Relaxed structures: amorphous Si37Y36Al27 oxide

A learned potential made each cell by melting and quenching, and set its density. DFT then relaxed only the atoms.

A cell of the glass (Al8O49Si11Y10), relaxed in r2SCAN:
78
Lattice="10.107 0 0 0 10.107 0 0 0 10.107" pbc="T T T"
O 3.576 8.649 0.047
O 7.672 1.272 0.117
O 1.196 7.24 0.094
O 6.194 8.292 0.124
O 1.315 9.919 0.325
Si 6.239 1.877 0.353
O 5.127 0.645 0.545
O 6.272 5.871 0.522
Y 9.132 9.91 0.529
Y 4.46 4.338 0.663
O 0.691 4.657 0.975
Y 2.059 1.697 1.264
Y 8.409 4.694 1.572
O 6.248 2.894 1.67
Al 1.368 6.263 1.65
O 3.129 5.717 1.842
Al 6.325 7.112 1.824
O 0.008 1.537 1.95
O 7.78 8.205 2.119
O 3.695 2.849 2.184
O 9.825 6.443 2.551
O 2.103 7.751 2.651
O 10.068 9.03 2.659
O 5.058 7.782 2.835
O 7.084 5.828 2.933
O 2.471 0.213 3.033
Al 5.199 2.58 3.064
Al 3.581 6.869 3.132
Si 9.048 7.782 3.106
O 8.723 3.389 3.203
Si 9.201 1.863 3.27
Si 1.449 9.077 3.344
O 8.01 0.778 3.394
O 5.116 0.965 3.724
Y 6.618 9.367 3.953
O 5.342 3.942 4.192
Al 3.546 0.635 4.42
Al 6.611 5.216 4.497
O 0.114 1.712 4.582
O 8.535 8.004 4.613
O 3.109 6.28 4.729
O 1.368 8.994 4.924
O 2.793 2.082 5.06
O 5.844 6.585 5.312
Si 1.246 2.343 5.518
Y 3.579 4.328 5.467
O 1.267 3.977 5.559
O 7.636 4.571 5.747
O 4.052 9.649 5.753
O 6.689 9.548 6.173
Y 2.535 7.9 6.374
Y 9.602 4.878 6.485
O 5.372 1.696 6.582
Si 5.299 0.104 6.731
Si 5.519 6.415 6.893
O 1.077 1.792 7.031
Y 8.628 8.666 6.995
O 5.097 4.798 7.061
O 9.948 6.926 7.137
Y 6.63 3.219 7.303
O 4.228 7.175 7.42
O 8.862 2.962 7.481
O 6.866 6.857 7.722
Si 9.903 1.857 8.05
O 9.302 0.386 8.226
O 1.74 8.689 8.154
O 5.091 9.758 8.263
O 0.855 5.045 8.462
Al 10.006 6.646 8.949
O 8.758 8.083 9.238
O 5.749 2.949 9.342
Al 7.292 6.904 9.432
O 0.377 2.536 9.46
Si 1.156 4.001 9.645
O 8.636 5.663 9.605
Si 2.008 8.652 9.707
O 2.678 3.494 9.822
Si 5.015 9.323 9.813

A cell of the glass (Al8O49Si11Y10), relaxed in r2SCAN:
78
Lattice="10.107 0 0 0 10.107 0 0 0 10.107" pbc="T T T"
Si 7.29 5.553 0.027
O 1.857 0.879 0.084
O 6.58 1.158 0.338
O 9.884 7.723 0.26
O 7.2 3.968 0.434
O 9.637 2.176 0.712
Si 7.118 9.743 0.826
O 2.027 3.455 0.909
Si 1.835 5.078 0.944
O 0.296 5.355 1.38
O 7.912 6.295 1.412
Y 1.006 9.17 1.407
O 8.628 10.041 1.424
Si 9.497 6.725 1.49
O 2.973 5.742 1.824
Si 9.232 1.336 2.024
O 6.203 9.145 1.953
O 2.816 9.69 2.397
Y 2.484 1.905 2.588
Y 6.438 3.371 2.579
O 0.482 0.885 2.746
O 4.714 1.893 2.756
O 10.081 7.526 2.804
O 8.259 2.176 2.946
Al 3.748 5.922 3.359
O 4.436 7.525 3.444
Al 5.969 8.467 3.491
O 4.974 4.743 3.733
Al 3.392 8.925 3.818
O 1.619 3.406 3.994
Si 4.759 1.248 4.264
O 4.974 9.729 4.318
O 7.457 4.206 4.384
O 7.326 7.982 4.407
O 2.426 5.95 4.528
O 3.197 1.302 4.749
Y 9.305 3.032 4.809
O 5.888 2.042 4.986
O 2.095 8.923 4.982
Y 0.419 7.372 5.076
Si 1.891 4.522 5.15
Al 6.01 4.796 5.203
O 0.32 4.944 5.479
Al 2.061 0.419 5.827
O 8.139 1.263 5.78
O 0.543 1.348 5.868
O 5.97 6.368 5.943
Si 7.248 7.353 5.893
O 9.645 9.076 6.182
O 8.677 6.687 6.306
Si 9.375 0.52 6.517
Al 6.814 2.422 6.45
O 2.644 4.188 6.528
O 5.68 3.863 6.671
O 8.307 3.42 7.012
O 6.968 8.395 7.117
O 2.587 0.202 7.41
Y 9.81 5.003 7.602
O 0.914 7.05 7.643
O 3.64 6.798 7.933
O 6.431 1.566 7.974
Y 4.192 4.489 8.042
O 9.21 0.496 8.153
Y 8.962 8.219 8.268
Si 2.203 7.039 8.629
Y 5.449 7.954 8.566
O 0.326 3.242 8.662
Y 8.319 2.425 9.026
O 8.372 5.899 8.974
Al 2.817 10.05 9.042
Si 5.409 1.39 9.224
O 4.599 10.062 9.233
O 4.45 2.658 9.338
O 2.032 5.623 9.502
O 5.827 6.045 9.605
O 2.328 8.394 9.56
O 7.227 8.777 9.672
Al 1.062 2.421 9.949

A cell of the glass (Al8O52Si11Y12), relaxed in r2SCAN:
83
Lattice="10.3446 0 0 0 10.3446 0 0 0 10.3446" pbc="T T T"
O 5.041 4.445 0.009
Si 0.449 7.294 0.044
O 4.342 8.487 0.185
Al 4.382 2.875 0.329
O 0.218 2.117 0.42
O 8.329 4.17 0.378
O 2.698 2.468 0.491
O 9.394 7.962 0.58
Si 5.689 7.76 0.699
O 6.907 8.866 1.015
O 1.641 7.538 1.231
Al 9.356 3.086 1.29
Y 2.917 9.582 1.538
Y 6.39 0.708 1.571
Y 6.637 4.621 1.744
O 5.596 6.605 1.807
Al 1.571 2.462 1.906
O 5.051 2.524 1.97
O 8.056 2.3 2.298
O 0.257 3.542 2.454
O 4.694 10.168 2.559
O 1.491 0.813 2.656
Y 8.45 7.993 2.834
Si 1.753 7.068 2.856
O 2.754 3.193 3.085
O 8.034 5.777 3.096
O 10.016 9.366 3.238
O 2.782 5.915 3.312
O 0.31 6.625 3.344
Si 4.327 3.051 3.383
O 5.275 4.359 3.514
O 2.512 8.408 3.488
O 7.021 0.315 3.683
Si 0.54 0.191 3.868
O 6.233 8.129 3.878
Al 8.154 1.636 3.976
Al 5.548 9.701 4.074
Y 1.061 4.56 4.162
Y 4.989 6.396 4.231
O 9.805 1.244 4.515
O 4.575 2.194 4.725
Si 8.294 5.691 4.723
O 9.502 4.787 5.211
O 8.568 7.315 5.169
Al 2.738 8.85 5.245
O 1.548 10.185 5.151
O 6.841 5.394 5.339
O 4.288 9.717 5.366
O 7.685 2.325 5.498
O 1.627 2.933 5.771
O 4.159 4.889 5.95
O 3.14 7.278 6.036
Y 3.216 1.322 6.224
Y 6.043 3.548 6.188
Si 7.956 7.906 6.578
O 6.341 7.897 6.718
Y 9.148 1.286 6.884
Si 3.261 5.844 6.857
O 8.52 9.398 6.998
Si 1.339 3.555 7.239
O 1.814 5.144 7.164
O 5.111 1.679 7.402
O 2.705 9.555 7.497
O 10.15 3.366 7.724
O 8.523 7.01 7.864
Y 4.709 8.466 7.946
O 6.673 4.586 8.08
O 2.277 2.619 8.209
O 4.099 6.232 8.216
O 0.499 0.552 8.292
O 7.651 1.629 8.406
Si 6.119 1.162 8.565
Si 1.547 9.695 8.641
Y 8.877 4.916 8.702
O 6.168 9.882 8.76
Al 5.524 5.466 9.013
O 0.91 8.292 9.124
Y 8.071 8.652 9.255
Al 1.488 1.757 9.594
O 6.279 7.021 9.645
O 0.222 5.831 9.846
O 2.23 0.098 9.934
O 5.475 1.655 10.005

A cell of the glass (Al8O49Si11Y10), relaxed in r2SCAN:
78
Lattice="10.107 0 0 0 10.107 0 0 0 10.107" pbc="T T T"
O 2.771 3.277 0.068
Y 6.357 7.428 0.134
O 5.515 1.942 0.158
O 4.731 9.176 0.16
O 2.952 7.225 0.36
O 2.22 9.779 0.497
Y 9.93 9.936 0.599
O 8.753 1.85 0.723
O 0.958 5.321 0.824
O 5.803 5.356 0.92
Al 5.245 0.501 1.144
O 0.229 7.749 1.347
Y 4.281 3.592 1.546
Al 1.685 6.752 1.491
Y 0.071 3.484 1.72
O 8.243 4.38 1.715
Al 2.433 0.533 2.072
O 0.886 1.32 2.085
O 3.988 1.282 2.094
Si 6.962 5.21 2.08
O 6.558 10.056 2.099
O 7.553 6.791 2.183
Al 9.18 7.434 2.641
O 8.985 9.233 2.768
O 2.598 3.912 2.885
O 2.297 6.987 3.102
O 6.017 4.517 3.257
Si 7.555 9.787 3.311
O 2.119 9.65 3.54
O 4.389 8.365 3.692
O 9.67 3.126 3.827
Si 2.782 8.209 3.995
O 9.839 6.75 4.123
Y 0.208 1.022 4.217
O 8.034 0.832 4.32
O 6.942 8.597 4.277
Si 2.506 3.711 4.471
Si 5.42 8.895 4.814
O 1.941 2.238 4.884
Al 5.7 4.136 4.958
O 5.291 0.388 5.06
O 4.04 3.444 5.113
O 1.648 4.947 5.164
Al 8.782 3.442 5.291
Si 0.332 5.94 5.395
O 7.041 3.142 5.533
O 2.637 8.075 5.616
O 5.56 5.563 5.909
O 9.153 5.057 5.952
Y 3.52 1.235 6.08
O 9.461 2.075 6.25
O 5.354 8.163 6.221
Y 7.224 0.978 6.373
O 1.351 0.153 6.489
Y 7.124 6.836 6.67
O 0.69 6.903 6.69
Y 3.984 6.579 7.102
Al 1.482 8.552 7.077
O 8.083 9.007 7.087
Al 0.674 1.576 7.321
O 5.277 1.217 7.58
O 2.251 2.403 7.702
O 2.485 5.046 8.128
O 2.939 8.528 8.224
O 4.657 3.554 8.388
O 5.697 6.818 8.371
Si 8.778 8.435 8.442
O 7.329 2.401 8.47
O 8.483 6.81 8.504
O 0.286 8.639 8.547
Si 2.987 3.585 8.626
O 9.763 1.177 8.689
Si 5.677 2.303 8.703
Y 0.355 5.665 8.87
O 9.566 3.75 9.114
Si 8.784 2.363 9.316
Si 3.186 8.684 9.844
O 8.061 8.989 9.796

A cell of the glass (Al8O49Si11Y10), relaxed in r2SCAN:
78
Lattice="10.107 0 0 0 10.107 0 0 0 10.107" pbc="T T T"
O 5.571 0.645 0.181
O 3.15 3.016 0.337
Si 7.002 4.326 0.432
Si 5.464 9.151 0.55
O 7.023 8.644 0.632
O 1.947 6.47 0.886
O 5.694 3.532 1
O 0.715 3.35 1.344
O 8.477 0.583 1.378
Si 4.231 3.303 1.622
O 8.015 4.696 1.613
Y 1.607 8.526 1.716
O 4.521 8.858 1.823
Si 8.084 9.154 1.799
O 9.48 8.318 1.897
O 1.728 0.544 2.183
O 4.174 1.936 2.447
O 3.749 4.55 2.519
Y 9.99 1.64 2.714
Y 1.516 5.098 2.804
Si 8.065 4.699 3.213
O 7.336 8.829 3.218
Al 2.813 1.317 3.348
O 8.149 3.058 3.602
O 9.495 5.354 3.588
O 1.337 7.429 3.629
O 1.737 2.686 3.848
O 6.855 5.431 3.95
Y 9.243 7.626 4.1
Y 5.177 8.842 4.066
O 9.922 0.16 4.406
O 3.504 0.192 4.528
Y 4.716 4.924 4.562
O 4.212 7.062 4.698
O 2.222 5.082 4.854
Si 7.424 2.626 5.046
O 5.86 2.921 5.113
O 7.627 1.038 5.156
Al 2.109 3.337 5.519
Y 2.174 7.099 5.615
Si 8.925 0.194 5.687
O 8.49 8.751 5.89
O 9.975 6.531 6.035
O 3.74 3.583 6.084
O 8.236 3.614 6.071
O 1.971 1.584 6.226
Al 3.241 0.309 6.328
Al 9.549 4.874 6.46
O 4.716 9.196 6.483
O 0.677 3.647 6.622
Al 5.102 2.744 6.864
O 2.045 9.158 7.001
O 9.412 0.966 7.069
Al 0.707 1.988 7.318
O 5.739 4.381 7.516
O 5.95 7.092 7.509
O 4.114 1.351 7.596
O 6.684 2.13 7.571
Y 8.393 7.473 7.697
Al 7.42 3.799 7.782
O 8.506 5.256 7.822
Si 5.551 8.656 7.752
O 6.983 9.337 8.035
O 1.826 7.018 8.291
Si 1.385 8.615 8.405
Al 5.4 5.756 8.528
O 9.911 8.653 8.604
O 1.214 2.035 9.047
Y 7.539 0.987 9.193
O 1.437 4.64 9.228
O 3.843 5.72 9.21
O 4.744 8.667 9.219
O 7.766 3.293 9.526
Si 2.311 5.991 9.482
Y 3.466 0.904 9.56
O 2.083 9.307 9.697
O 6.567 5.674 9.806
Si 1.517 3.276 10.067

A cell of the glass (Al8O52Si11Y12), relaxed in r2SCAN:
83
Lattice="10.3446 0 0 0 10.3446 0 0 0 10.3446" pbc="T T T"
Y 6.246 1.87 0.363
O 8.402 0.754 0.469
O 4.722 7.692 0.516
Si 2.641 2.522 0.597
Si 0.64 8.182 0.627
O 4.227 2.448 0.707
O 2.025 1.044 0.819
Y 3.622 9.784 1.089
O 5.724 10.284 1.068
O 9.946 2.714 1.314
Al 2.688 5.412 1.436
Y 7.564 9.171 1.42
O 2.068 3.704 1.64
O 9.659 8.053 1.596
O 1.939 8.281 1.619
O 9.427 5.428 1.666
Al 8.714 1.688 1.986
Si 4.936 7.053 1.993
Al 0.246 4.152 2.118
O 7.14 2.364 2.309
O 4.204 5.65 2.254
O 6.542 6.93 2.348
O 1.358 5.719 2.648
Al 10.171 6.758 2.857
O 9.122 0.365 3.048
O 4.261 8.203 2.97
O 2.705 10.19 3.291
Al 2.308 8.435 3.542
O 7.194 9.192 3.78
O 10.273 3.782 3.874
Al 7.115 6.202 3.868
O 3.449 2.47 4.004
O 0.662 7.921 3.992
Y 5.889 2.553 4.122
O 7.173 4.45 4.147
O 8.931 6.294 4.197
Si 3.272 0.891 4.389
Si 8.285 10.272 4.36
Y 2.065 4.105 4.705
Al 8.876 4.469 4.655
O 4.809 0.494 4.757
O 7.511 1.259 4.945
Y 5.355 8.711 5.022
O 3.108 7.959 5.212
O 6.258 6.772 5.268
O 3.71 5.329 5.474
O 2.219 0.731 5.625
O 9.008 9.719 5.697
O 1.321 5.955 6.034
Y 9.942 7.69 6.007
Si 2.854 6.586 6.072
O 5.918 2.983 6.323
O 8.728 4.228 6.363
O 1.756 3.063 6.72
Si 2.282 1.563 7.013
Y 6.188 5.289 6.989
Y 7.595 0.938 7.093
O 0.943 8.481 7.431
O 6.665 9.311 7.417
O 3.826 1.586 7.475
O 8.141 7.039 7.497
Si 5.026 2.656 7.667
O 3.212 6.697 7.65
Si 8.937 3.871 7.938
O 1.513 0.606 8.128
O 9.109 2.244 8.144
O 4.525 4.102 8.142
Y 2.061 4.794 8.346
Si 7.024 7.968 8.272
O 5.636 7.057 8.379
O 6.121 1.806 8.533
O 10.167 4.672 8.623
Si 1.6 9.327 8.574
O 7.632 4.491 8.712
O 3.031 8.88 9.231
Al 3.957 7.187 9.257
O 1.903 2.969 9.562
O 7.656 8.091 9.788
Y 0.11 1.461 9.886
Y 8.928 6.104 9.932
O 0.573 9.488 9.923
O 0.579 6.934 9.979
O 3.027 5.815 10.102
